Relaxed crystal structures

Y2GaI2 (P-3m1), relaxed in r2SCAN+rVV10:
{"group": "P-3m1", "cell": {"a": 4.076, "c": 11.07}, "sites": [["Y", "2d", "1/3", "2/3", 0.1584], ["Ga", "1a", 0, 0, 0], ["I", "2d", "1/3", "2/3", 0.6585]]}

Y2PI2 (P-3m1), relaxed in r2SCAN+rVV10:
{"group": "P-3m1", "cell": {"a": 4.089, "c": 10.542}, "sites": [["Y", "2d", "1/3", "2/3", 0.1409], ["P", "1a", 0, 0, 0], ["I", "2d", "1/3", "2/3", 0.6654]]}

Lu2PI2 (P-3m1), relaxed in r2SCAN+rVV10:
{"group": "P-3m1", "cell": {"a": 3.992, "c": 10.358}, "sites": [["Lu", "2d", "1/3", "2/3", 0.1373], ["P", "1a", 0, 0, 0], ["I", "2d", "1/3", "2/3", 0.6695]]}

Y2NI2 (P-3m1), relaxed in r2SCAN+rVV10:
{"group": "P-3m1", "cell": {"a": 3.77, "c": 10.34}, "sites": [["Y", "2d", "1/3", "2/3", 0.1215], ["N", "1a", 0, 0, 0], ["I", "2d", "1/3", "2/3", 0.6704]]}

Y2SI2 (P-3m1), relaxed in LDA:
{"group": "P-3m1", "cell": {"a": 3.976, "c": 10.15}, "sites": [["Y", "2d", "1/3", "2/3", 0.1361], ["S", "1a", 0, 0, 0], ["I", "2d", "1/3", "2/3", 0.6652]]}

Y2SI2 (R-3m), relaxed in r2SCAN+rVV10:
{"group": "R-3m", "cell": {"a": 4.061, "c": 31.132}, "sites": [["Y", "6c", 0, 0, 0.3781], ["S", "3a", 0, 0, 0], ["I", "6c", 0, 0, 0.2228]]}

Y2IrI2 (P-3m1), relaxed in LDA:
{"group": "P-3m1", "cell": {"a": 4.007, "c": 10.466}, "sites": [["Y", "2d", "1/3", "2/3", 0.1425], ["Ir", "1a", 0, 0, 0], ["I", "2d", "1/3", "2/3", 0.6588]]}

Sc2PI2 (P-3m1), relaxed in LDA:
{"group": "P-3m1", "cell": {"a": 3.808, "c": 9.899}, "sites": [["Sc", "2d", "1/3", "2/3", 0.1368], ["P", "1a", 0, 0, 0], ["I", "2d", "1/3", "2/3", 0.6715]]}

Sc2AsI2 (P-3m1), relaxed in LDA:
{"group": "P-3m1", "cell": {"a": 3.873, "c": 9.943}, "sites": [["Sc", "2d", "1/3", "2/3", 0.1419], ["As", "1a", 0, 0, 0], ["I", "2d", "1/3", "2/3", 0.6701]]}

Zr2BI2 (P-3m1), relaxed in LDA:
{"group": "P-3m1", "cell": {"a": 3.629, "c": 9.952}, "sites": [["Zr", "2d", "1/3", "2/3", 0.1236], ["B", "1a", 0, 0, 0], ["I", "2d", "1/3", "2/3", 0.6719]]}
